Relaxed structures from a DFT study of these cases:
- an In vacancy with added H near the interface of amorphous Al2O3 on amorphous In3GaZn2O8
- an In vacancy near the interface of amorphous Al2O3 on amorphous In3GaZn2O8

They can include metastable forms and reference structures, such as a clean host or a free molecule. Learned potentials proposed many of the starting structures, and made any amorphous part.

A periodic cell (Al52Ga10In29O158Zn20, charge -1, net moment 2 μB), relaxed in HSE06:
269
Lattice="11 0 0 0 11 0 0 0 26.1985" pbc="T T T"
O 7.52 9.442 0.239
O 0.367 10.103 0.178
In 8.306 3.505 0.299
In 2.577 3.783 0.618
O 5.562 7.134 0.584
Zn 6.882 0.189 0.83
Zn 3.554 0.39 0.761
O 9.258 5.178 0.994
Ga 5.754 5.254 1.047
O 5.965 3.176 1.126
In 3.495 7.473 1.08
O 1.34 7.73 1.132
In 9.367 9.117 1.119
O 3.875 5.231 1.4
In 0.116 6.029 1.411
Zn 0.054 2.48 1.556
O 9.183 2.296 1.703
O 3.273 9.711 1.724
O 3.292 2.082 1.894
Zn 1.335 9.735 1.934
O 1.042 4.032 2.254
O 9.448 7.501 2.423
O 5.845 0.151 2.458
O 0.861 0.862 2.549
O 8.847 10.542 2.577
Zn 8.47 5.727 2.691
In 5.352 2.155 2.797
O 6.534 5.675 2.753
O 3.941 7.306 3.126
Zn 4.158 5.222 3.408
Ga 10.336 0.148 3.474
Ga 2.346 1.599 3.458
Zn 8.88 2.749 3.537
O 0.586 6.55 3.606
O 0.244 9.492 3.604
In 4.284 9.51 3.558
O 7.164 2.006 3.96
O 9.451 4.535 4.021
Ga 10.194 7.758 4.13
O 4.759 3.563 4.172
O 6.155 8.976 4.178
In 7.265 10.751 4.201
O 3.553 0.432 4.268
In 0.667 4.487 4.31
Zn 2.34 7.16 4.277
O 9.998 1.492 4.623
In 6.454 6.955 4.599
O 2.694 5.331 4.819
O 1.782 2.646 4.859
O 8.545 7.19 5.029
O 2.976 8.763 5.19
Zn 1.198 9.522 5.356
In 6.335 2.951 5.639
O 6.853 5.059 5.718
O 8.786 10.206 5.657
O 10.847 8.163 5.876
O 6.345 0.582 6.009
Zn 4.31 0.61 6.057
In 8.973 5.056 6.05
In 3.148 4.005 6.249
O 0.132 4.928 6.283
O 5.221 7.057 6.302
In 9.129 1.082 6.53
Zn 1.24 1.621 6.479
O 4.526 2.498 6.612
O 8.155 3.029 6.781
O 1.268 10.698 6.828
In 8.894 8.485 6.927
Zn 0.404 6.659 7.062
In 3.921 8.376 7.125
Zn 5.876 5.574 7.367
O 10.666 1.969 7.461
O 9.367 6.484 7.609
O 4.301 10.409 7.617
O 2.146 2.908 7.725
O 1.841 7.84 7.836
In 6.415 10.902 8.043
O 4.21 4.837 8.134
O 7.187 8.891 8.09
Ga 0.984 9.532 8.2
O 8.359 0.672 8.477
In 4.039 2.721 8.726
O 10.246 9.159 8.731
O 5.961 1.88 8.898
In 7.811 2.888 8.901
In 0.367 2.983 9.033
O 6.888 4.94 8.983
O 4.307 8.151 9.243
Zn 8.715 5.712 9.255
O 9.56 3.958 9.706
Zn 2.52 7.468 9.785
O 1.786 9.833 9.831
In 3.861 10.207 9.93
In 6.661 8.412 10.043
O 3.231 1.26 10.057
In 5.022 5.405 10.211
O 5.895 10.475 10.185
Ga 10.32 8.178 10.342
In 9.099 0.165 10.392
O 1.759 3.659 10.377
O 8.741 7.245 10.428
O 10.73 1.437 10.463
O 0.712 7.002 10.492
Zn 1.399 0.518 10.746
O 4.66 3.409 10.743
Zn 5.977 1.705 10.926
O 7.946 1.949 10.917
O 3.252 6.14 11.063
O 6.163 6.821 11.229
O 7.762 9.829 11.307
Ga 3.044 2.727 11.466
In 1.392 5.328 11.539
O 10.304 9.547 11.632
In 9.428 3.103 11.823
Zn 7.919 6.422 12.036
O 3.704 9.779 12.081
O 2.029 1.461 12.349
O 10.946 4.333 12.611
O 8.091 4.604 12.569
O 5.213 1.508 12.716
O 2.951 4.276 12.766
Zn 5.095 10.632 12.983
O 9.982 1.505 13.313
Ga 10.004 8.935 13.339
O 8.519 7.758 13.389
In 2.497 9.046 13.539
Ga 0.809 1.304 13.659
Zn 4.092 5.489 13.839
O 0.599 8.038 13.822
O 5.69 4.28 14.117
O 3.517 7.317 14.074
Ga 5.748 2.436 14.171
Al 7.616 4.342 14.232
Al 0.103 4.185 14.348
O 1.263 10.691 14.395
O 7.581 2.56 14.507
O 6.169 10.286 14.547
In 7.196 8.51 14.709
O 0.899 2.709 14.822
O 9.402 9.894 14.844
O 1.25 5.373 14.897
O 9.491 4.505 15.014
In 9.034 1.164 15.17
Al 0.782 7.016 15.254
O 7.365 5.726 15.417
O 3.109 9.35 15.621
O 5.14 1.62 15.784
Al 3.687 7.62 15.898
O 5.663 7.636 15.912
O 4.04 5.742 15.966
O 10.147 7.208 15.976
Al 5.994 0.069 16.14
Al 9.018 5.843 16.078
Al 1.781 10.415 16.102
O 2.87 3.434 16.422
Al 5.771 5.77 16.365
Al 9.734 8.951 16.355
Al 2.346 5.16 16.497
O 1.984 7.061 16.507
Al 1.194 2.552 16.611
O 7.662 0.423 16.655
O 10.268 1.932 16.726
O 8.038 8.549 16.698
O 1.986 0.986 16.823
Al 4.434 2.844 16.935
O 0.303 9.633 16.899
O 5.712 4.099 17.191
O 0.44 4.16 17.165
O 5.46 9.862 17.327
Al 9.727 3.439 17.511
Al 6.463 8.24 17.499
O 8.848 5.033 17.619
O 7.97 2.788 17.899
O 3.993 7.748 17.883
O 6.597 6.352 17.954
Al 7.205 4.363 18.14
O 2.588 10.174 18.245
Al 7.851 1.108 18.291
O 2.465 5.25 18.324
O 4.188 1.898 18.393
Al 4.11 9.403 18.361
Al 0.84 9.546 18.639
Al 2.508 1.018 18.665
O 1.368 2.453 18.739
Al 2.681 6.918 18.767
Al 1.073 4.314 18.996
O 6.442 0.516 19.191
O 1.304 7.932 19.154
O 6.756 8.507 19.245
O 10.13 9.019 19.224
O 9.284 0.759 19.299
O 10.111 3.377 19.301
Al 10.842 1.753 19.533
O 10.995 5.665 19.489
O 0.749 0.119 19.555
Al 7.172 6.769 19.668
Al 5.033 1.483 19.929
O 7.43 4.701 19.888
Al 10.645 7.373 19.888
Al 9.383 4.984 19.981
O 8.883 6.763 20.004
O 4.512 9.363 20.15
Al 9.46 10.264 20.24
Al 6.353 9.952 20.318
O 3.323 0.84 20.383
O 3.416 6.743 20.417
O 1.855 4.221 20.8
O 5.841 2.815 20.914
O 5.902 6.38 20.867
O 7.958 10.142 21.075
Al 4.771 7.74 21.231
O 0.43 1.841 21.258
Al 6.068 4.629 21.296
Al 0.925 0.133 21.445
O 5.535 0.349 21.41
Al 2.912 5.463 21.506
Al 3.758 10.455 21.484
O 0.095 7.413 21.608
O 2.056 9.786 21.553
O 9.714 4.66 21.707
O 10.386 10.351 21.722
O 6.123 8.761 21.949
Al 1.372 3.06 22.029
Al 6.401 1.703 22.243
O 4.319 4.558 22.16
Al 1.664 8.105 22.358
Al 0.092 5.74 22.518
O 3.595 8.207 22.545
Al 7.531 9.483 22.65
O 8.091 2.15 22.68
O 1.881 6.263 22.686
O 7.116 4.764 22.812
Al 8.689 3.885 22.908
O 2.75 2.378 22.965
O 0.651 4.028 23.257
O 3.929 10.87 23.302
O 0.976 0.372 23.43
Al 10.441 9.951 23.423
Al 4.101 3.397 23.49
O 8.965 8.85 23.462
O 7.011 10.97 23.618
O 5.541 2.358 23.663
O 0.723 8.754 23.849
Al 2.606 0.847 23.863
O 10.08 5.958 23.937
O 4.991 6.384 24.075
Al 8.333 1.212 24.214
Al 6.537 5.712 24.222
Al 4.109 7.841 24.177
Al 5.356 10.741 24.351
O 9.775 0.26 24.537
O 9.277 3.483 24.543
Al 9.277 7.371 24.458
O 7.556 7.068 24.802
O 5.354 9.036 24.782
Al 10.998 3.984 24.879
Al 0.468 0.653 25.329
O 3.993 3.39 25.268
O 2.8 8.029 25.327
O 2.296 0.722 25.543
O 7.424 1.748 25.634
Al 5.657 2.568 25.586
O 6.588 4.579 25.573
Al 0.994 8.424 25.625
O 5.149 0.73 25.811
O 0.326 2.384 25.781
Al 6.532 8.164 25.787
O 1.034 4.958 25.948
O 10.215 7.851 25.856

A periodic cell (Al52Ga10In29O158Zn20, charge -2, net moment 1 μB), relaxed in HSE06:
269
Lattice="11 0 0 0 11 0 0 0 26.1985" pbc="T T T"
O 7.528 9.438 0.233
O 0.38 10.106 0.177
In 8.31 3.504 0.297
In 2.585 3.783 0.611
O 5.572 7.137 0.585
Zn 6.899 0.186 0.835
Zn 3.558 0.391 0.759
O 9.272 5.176 0.993
Ga 5.762 5.255 1.045
O 5.968 3.165 1.117
In 3.504 7.476 1.08
O 1.347 7.731 1.129
In 9.375 9.118 1.119
O 3.883 5.234 1.393
In 0.129 6.026 1.423
Zn 0.059 2.486 1.556
O 9.187 2.301 1.701
O 3.277 9.714 1.723
O 3.291 2.087 1.88
Zn 1.339 9.739 1.938
O 1.048 4.037 2.256
O 9.461 7.502 2.419
O 5.853 0.149 2.453
O 0.863 0.865 2.548
O 8.85 10.549 2.566
O 6.545 5.677 2.744
Zn 8.479 5.731 2.69
In 5.352 2.151 2.795
O 3.949 7.308 3.125
Zn 4.159 5.226 3.407
Ga 10.335 0.152 3.476
Ga 2.347 1.615 3.451
Zn 8.883 2.76 3.536
O 0.596 6.557 3.609
O 0.244 9.497 3.6
In 4.29 9.524 3.558
O 7.165 2.019 3.95
O 9.459 4.543 4.023
Ga 10.196 7.76 4.133
O 3.581 0.463 4.245
O 4.771 3.571 4.151
O 6.159 8.989 4.181
In 7.269 10.766 4.208
In 0.676 4.493 4.32
Zn 2.352 7.168 4.289
O 9.993 1.5 4.617
In 6.456 6.963 4.601
O 1.778 2.655 4.848
O 2.699 5.335 4.818
O 8.546 7.199 5.019
O 2.979 8.788 5.176
Zn 1.195 9.525 5.362
In 6.332 2.972 5.635
O 8.8 10.218 5.644
O 6.849 5.081 5.717
O 10.845 8.17 5.873
O 6.368 0.616 6.008
Zn 4.319 0.662 6.045
In 8.972 5.067 6.054
In 3.152 4.053 6.292
O 0.137 4.95 6.289
O 5.205 7.068 6.289
In 9.118 1.097 6.531
Zn 1.237 1.636 6.47
O 4.527 2.533 6.614
O 8.153 3.053 6.772
O 1.243 10.715 6.821
In 8.893 8.509 6.938
Zn 0.398 6.68 7.08
In 3.952 8.431 7.121
O 10.658 2.003 7.437
Zn 5.863 5.594 7.376
O 9.359 6.5 7.602
O 4.303 10.463 7.581
O 2.139 2.909 7.712
O 1.851 7.877 7.811
O 4.189 4.849 8.115
O 7.181 8.927 8.079
In 6.399 10.942 8.056
Ga 0.978 9.556 8.203
O 8.354 0.695 8.477
O 10.242 9.162 8.724
In 4.006 2.74 8.765
O 5.949 1.921 8.896
In 7.796 2.91 8.898
In 0.358 3.007 9.021
O 6.867 4.969 8.985
O 4.364 8.243 9.212
Zn 8.702 5.733 9.254
O 9.542 3.972 9.678
Zn 2.487 7.514 9.731
O 1.789 9.839 9.83
In 6.626 8.433 10.031
In 3.87 10.228 9.967
O 3.25 1.257 10.069
In 4.989 5.436 10.244
O 5.907 10.532 10.196
O 1.781 3.631 10.341
Ga 10.306 8.168 10.346
In 9.08 0.171 10.403
O 10.713 1.45 10.442
O 8.703 7.268 10.412
O 0.66 6.966 10.46
Zn 1.407 0.565 10.702
O 4.654 3.429 10.762
Zn 5.963 1.775 10.949
O 7.939 1.967 10.918
O 3.233 6.251 10.928
O 6.155 6.846 11.242
O 7.737 9.839 11.302
In 1.487 5.312 11.521
Ga 3.034 2.791 11.586
O 10.285 9.547 11.629
In 9.447 3.107 11.794
Zn 7.905 6.425 12.025
O 3.752 9.804 12.117
O 2.031 1.404 12.335
O 10.932 4.355 12.566
O 8.072 4.594 12.559
O 5.256 1.588 12.784
O 2.795 4.162 12.831
Zn 5.128 10.702 13.002
O 9.987 1.492 13.301
Ga 9.989 8.94 13.341
O 8.513 7.758 13.383
In 2.49 9.099 13.546
Ga 0.82 1.302 13.649
Zn 3.677 5.447 13.823
O 0.59 8.073 13.836
O 3.376 7.321 14.093
Ga 5.784 2.488 14.262
Al 0.163 4.186 14.287
Al 7.779 4.337 14.254
O 5.712 4.355 14.357
O 1.274 10.704 14.422
O 7.625 2.575 14.533
O 6.186 10.258 14.553
In 7.15 8.44 14.701
O 0.868 2.69 14.837
O 1.242 5.39 14.918
O 9.41 9.907 14.853
O 9.554 4.512 14.998
In 9.067 1.143 15.172
Al 0.816 7.049 15.263
O 7.459 5.727 15.398
O 3.096 9.323 15.659
O 5.162 1.591 15.822
O 5.634 7.479 15.843
Al 5.693 5.485 15.91
O 3.925 5.682 15.897
Al 3.666 7.57 15.911
O 10.177 7.225 15.982
Al 9.082 5.851 16.092
Al 1.773 10.396 16.124
Al 6.027 0.025 16.153
O 2.848 3.389 16.45
Al 9.707 8.945 16.354
Al 2.279 5.11 16.535
Al 1.175 2.528 16.62
O 1.961 7.043 16.583
O 7.685 0.426 16.666
O 8.006 8.496 16.67
O 10.262 1.932 16.758
O 1.964 0.963 16.856
O 0.286 9.625 16.915
Al 4.419 2.817 16.955
O 5.692 4.091 17.137
O 0.459 4.157 17.184
O 5.475 9.784 17.288
Al 9.715 3.441 17.534
Al 6.427 8.067 17.479
O 8.895 5.048 17.627
O 7.943 2.84 17.9
O 4.021 7.712 17.875
O 6.669 6.309 18.022
Al 7.176 4.476 18.105
Al 7.843 1.151 18.288
Al 4.126 9.376 18.335
O 2.595 10.15 18.267
O 4.173 1.884 18.416
O 2.472 5.218 18.354
Al 0.839 9.527 18.646
Al 2.499 0.999 18.682
Al 2.676 6.901 18.739
O 1.364 2.438 18.765
Al 1.072 4.297 19.022
O 6.433 0.514 19.172
O 1.308 7.92 19.177
O 6.745 8.49 19.229
O 10.13 9.007 19.238
O 9.273 0.771 19.305
O 10.115 3.371 19.317
Al 10.838 1.746 19.541
O 10.997 5.653 19.517
O 0.74 0.104 19.562
Al 7.192 6.777 19.695
Al 5.029 1.469 19.937
O 7.449 4.677 19.905
Al 10.649 7.362 19.909
Al 9.374 4.973 19.996
O 8.896 6.759 20.059
O 4.514 9.354 20.138
Al 9.462 10.267 20.233
Al 6.358 9.938 20.284
O 3.313 0.827 20.405
O 3.426 6.734 20.404
O 1.86 4.208 20.814
O 5.841 2.799 20.921
O 5.918 6.37 20.891
O 7.957 10.134 21.06
Al 4.778 7.729 21.212
O 0.429 1.832 21.269
Al 6.092 4.616 21.284
Al 0.929 0.124 21.444
O 5.541 0.334 21.404
Al 2.926 5.455 21.496
Al 3.762 10.431 21.482
O 0.102 7.406 21.628
O 2.055 9.773 21.56
O 9.724 4.646 21.724
O 10.382 10.352 21.724
O 6.125 8.75 21.944
Al 1.377 3.047 22.038
Al 6.405 1.686 22.24
O 4.33 4.549 22.157
Al 1.673 8.094 22.358
Al 0.107 5.728 22.522
O 3.607 8.2 22.537
Al 7.536 9.47 22.633
O 8.096 2.132 22.684
O 1.898 6.254 22.682
O 7.121 4.745 22.819
Al 8.69 3.864 22.908
O 2.76 2.367 22.967
O 0.666 4.021 23.266
O 3.935 10.856 23.302
O 0.98 0.365 23.435
Al 10.448 9.944 23.422
Al 4.112 3.388 23.483
O 8.97 8.842 23.454
O 7.017 10.954 23.613
O 5.548 2.341 23.663
Al 2.613 0.837 23.859
O 0.731 8.749 23.851
O 10.116 5.955 23.957
O 4.997 6.374 24.088
Al 8.331 1.188 24.214
Al 6.545 5.705 24.219
Al 4.117 7.834 24.171
Al 5.362 10.729 24.348
O 9.78 0.251 24.54
O 9.28 3.49 24.545
Al 9.291 7.366 24.454
O 7.568 7.062 24.795
O 5.362 9.026 24.778
Al 10.997 4.003 24.881
Al 0.475 0.657 25.328
O 4.005 3.386 25.263
O 2.809 8.03 25.324
O 2.303 0.728 25.541
O 7.431 1.737 25.633
Al 5.659 2.551 25.585
O 6.602 4.584 25.58
Al 1.001 8.425 25.626
O 5.154 0.718 25.808
O 0.327 2.389 25.78
Al 6.543 8.157 25.78
O 10.219 7.861 25.853
O 1.046 4.962 25.952

A periodic cell (Al52Ga10In29O158Zn20, charge -2, net moment 1 μB), relaxed in HSE06:
269
Lattice="11 0 0 0 11 0 0 0 26.1985" pbc="T T T"
O 7.53 9.438 0.237
O 0.378 10.102 0.178
In 8.31 3.501 0.304
In 2.584 3.785 0.616
O 5.571 7.135 0.584
Zn 6.894 0.185 0.837
Zn 3.558 0.393 0.762
O 9.266 5.175 0.998
Ga 5.761 5.253 1.049
O 5.967 3.167 1.121
In 3.504 7.476 1.084
O 1.348 7.728 1.129
In 9.375 9.117 1.125
O 3.882 5.234 1.397
In 0.124 6.026 1.418
Zn 0.057 2.486 1.559
O 9.185 2.299 1.713
O 3.276 9.714 1.724
O 3.286 2.088 1.882
Zn 1.338 9.737 1.941
O 1.046 4.039 2.252
O 9.457 7.498 2.42
O 5.848 0.148 2.452
O 0.858 0.87 2.554
O 8.85 10.544 2.579
O 6.543 5.678 2.748
Zn 8.478 5.721 2.701
In 5.35 2.149 2.798
O 3.95 7.31 3.127
Zn 4.161 5.224 3.413
Ga 10.337 0.153 3.485
Ga 2.344 1.618 3.458
Zn 8.884 2.742 3.556
O 0.594 6.555 3.602
O 0.243 9.496 3.6
In 4.29 9.525 3.561
O 7.16 2.011 3.956
O 9.457 4.531 4.029
Ga 10.193 7.753 4.133
O 3.579 0.465 4.246
O 4.771 3.567 4.154
O 6.159 8.992 4.189
In 7.27 10.769 4.222
In 0.674 4.495 4.317
Zn 2.349 7.17 4.288
O 9.979 1.476 4.649
In 6.456 6.962 4.604
O 2.698 5.337 4.815
O 1.766 2.656 4.853
O 8.543 7.188 5.017
O 2.974 8.79 5.177
Zn 1.19 9.526 5.367
In 6.322 2.959 5.647
O 6.851 5.066 5.723
O 8.774 10.212 5.684
O 10.84 8.166 5.866
O 6.358 0.625 6.018
Zn 4.3 0.66 6.051
In 8.971 5.047 6.063
In 3.134 4.068 6.306
O 0.136 4.953 6.285
O 5.2 7.059 6.284
Zn 1.217 1.658 6.488
In 9.122 1.068 6.589
O 4.503 2.533 6.616
O 8.143 3.025 6.791
O 1.219 10.729 6.819
In 8.883 8.491 6.95
Zn 0.386 6.683 7.081
In 3.95 8.426 7.123
Zn 5.861 5.587 7.374
O 10.643 2.021 7.468
O 9.347 6.481 7.607
O 4.297 10.46 7.577
O 2.111 2.94 7.727
O 1.841 7.881 7.808
O 4.18 4.852 8.113
O 7.17 8.914 8.09
In 6.402 10.939 8.051
Ga 0.963 9.561 8.198
O 8.35 0.669 8.566
O 10.238 9.114 8.681
In 3.986 2.732 8.758
O 5.942 1.931 8.917
In 7.802 2.906 8.916
O 6.845 4.972 8.993
In 0.334 3.028 9.057
O 4.346 8.24 9.208
Zn 8.664 5.754 9.265
O 9.516 4 9.695
Zn 2.436 7.533 9.73
O 1.746 9.839 9.842
O 3.192 1.251 10.018
In 6.57 8.415 10.033
In 3.832 10.235 9.977
O 5.895 10.492 10.132
In 4.949 5.458 10.225
Ga 10.269 8.189 10.326
O 1.735 3.683 10.382
O 8.64 7.326 10.399
O 10.646 1.469 10.475
O 0.619 6.998 10.517
In 8.965 0.193 10.579
Zn 1.358 0.599 10.672
O 4.597 3.452 10.755
O 3.206 6.284 10.907
Zn 5.932 1.93 10.962
O 7.909 2.022 10.968
O 6.13 6.832 11.257
Ga 2.978 2.843 11.604
In 1.497 5.368 11.605
O 10.168 9.584 11.604
O 7.418 9.952 11.555
In 9.452 3.145 11.822
Zn 7.893 6.433 12.028
O 3.907 9.765 12.084
O 2.013 1.423 12.308
O 10.935 4.377 12.605
O 8.076 4.618 12.579
O 5.304 1.463 12.719
Zn 5.584 10.54 12.676
O 2.835 4.217 12.855
O 9.988 1.462 13.294
Ga 10.043 8.927 13.336
O 8.562 7.739 13.382
In 2.653 9.105 13.534
Ga 0.825 1.287 13.642
O 0.658 8.081 13.804
Zn 3.958 5.369 13.851
O 3.453 7.273 14.099
Ga 5.768 2.399 14.184
O 5.7 4.252 14.206
Al 7.631 4.321 14.245
Al 0.144 4.182 14.325
O 1.33 10.69 14.385
O 7.61 2.541 14.52
O 6.246 10.238 14.53
In 7.221 8.45 14.706
O 0.869 2.677 14.829
O 9.445 9.886 14.845
O 1.249 5.374 14.939
O 9.525 4.472 15.024
In 9.064 1.147 15.168
Al 0.844 7.044 15.232
O 7.408 5.72 15.416
O 3.14 9.33 15.658
O 5.162 1.577 15.794
Al 3.694 7.584 15.904
O 5.671 7.59 15.897
O 4.029 5.713 15.98
O 10.189 7.202 15.952
Al 6.029 0.024 16.104
Al 9.068 5.828 16.068
Al 1.801 10.399 16.092
Al 5.775 5.712 16.304
Al 9.756 8.931 16.345
O 2.872 3.404 16.433
Al 2.337 5.132 16.51
Al 1.197 2.527 16.606
O 1.994 7.052 16.552
O 7.686 0.404 16.655
O 8.061 8.509 16.696
O 1.991 0.963 16.837
O 10.28 1.905 16.756
Al 4.446 2.813 16.922
O 0.325 9.619 16.898
O 0.457 4.136 17.181
O 5.724 4.069 17.182
O 5.491 9.832 17.312
Al 9.739 3.428 17.507
Al 6.471 8.195 17.484
O 8.875 5.03 17.621
O 7.981 2.787 17.9
O 6.606 6.313 17.945
O 4.021 7.73 17.889
Al 7.214 4.37 18.124
Al 7.86 1.102 18.279
O 2.475 5.226 18.338
Al 4.132 9.391 18.34
O 2.607 10.163 18.274
O 4.198 1.883 18.395
Al 0.855 9.534 18.636
Al 2.525 1.008 18.665
Al 2.681 6.907 18.737
O 1.381 2.433 18.759
Al 1.081 4.294 19.001
O 6.454 0.503 19.189
O 1.312 7.922 19.163
O 6.762 8.48 19.235
O 10.138 9.006 19.221
O 9.285 0.753 19.305
O 10.121 3.366 19.306
Al 10.847 1.74 19.528
O 0.008 5.652 19.502
O 0.744 0.099 19.562
Al 7.18 6.746 19.656
Al 5.045 1.47 19.925
O 7.438 4.689 19.885
Al 10.653 7.361 19.887
Al 9.391 4.97 19.974
O 8.891 6.749 20.003
O 4.527 9.356 20.143
Al 9.473 10.254 20.234
Al 6.366 9.935 20.301
O 3.332 0.835 20.392
O 3.42 6.737 20.406
O 1.862 4.207 20.806
O 5.849 2.804 20.914
O 5.909 6.367 20.862
O 7.968 10.121 21.067
Al 4.776 7.73 21.213
O 0.432 1.828 21.263
Al 6.077 4.619 21.287
Al 0.931 0.121 21.438
O 5.548 0.337 21.41
Al 2.919 5.455 21.493
Al 3.77 10.445 21.477
O 0.098 7.407 21.61
O 2.066 9.778 21.559
O 9.716 4.652 21.708
O 10.391 10.34 21.724
O 6.13 8.744 21.947
Al 1.375 3.047 22.03
Al 6.407 1.694 22.239
O 4.325 4.55 22.156
Al 1.672 8.094 22.352
Al 0.098 5.731 22.512
O 3.605 8.192 22.539
Al 7.539 9.468 22.641
O 8.097 2.139 22.685
O 1.888 6.252 22.678
O 7.12 4.753 22.812
Al 8.692 3.874 22.907
O 2.756 2.368 22.967
O 0.653 4.017 23.257
O 3.937 10.859 23.301
O 0.98 0.361 23.436
Al 10.451 9.944 23.424
Al 4.108 3.389 23.485
O 8.972 8.843 23.462
O 7.02 10.955 23.617
O 5.547 2.348 23.661
O 0.732 8.744 23.849
Al 2.612 0.836 23.859
O 10.098 5.957 23.94
O 4.998 6.373 24.083
Al 8.333 1.193 24.215
Al 6.545 5.704 24.221
Al 4.118 7.833 24.173
Al 5.363 10.731 24.349
O 9.78 0.252 24.539
O 9.278 3.491 24.546
Al 9.288 7.367 24.458
O 7.565 7.062 24.799
O 5.362 9.027 24.779
Al 0 3.987 24.878
Al 0.475 0.652 25.329
O 4.002 3.388 25.264
O 2.81 8.027 25.326
O 2.303 0.724 25.541
O 7.432 1.739 25.634
Al 5.66 2.558 25.586
O 6.599 4.578 25.578
Al 1.002 8.421 25.626
O 5.154 0.722 25.807
O 0.324 2.382 25.781
Al 6.543 8.159 25.784
O 1.041 4.957 25.945
O 10.22 7.855 25.857
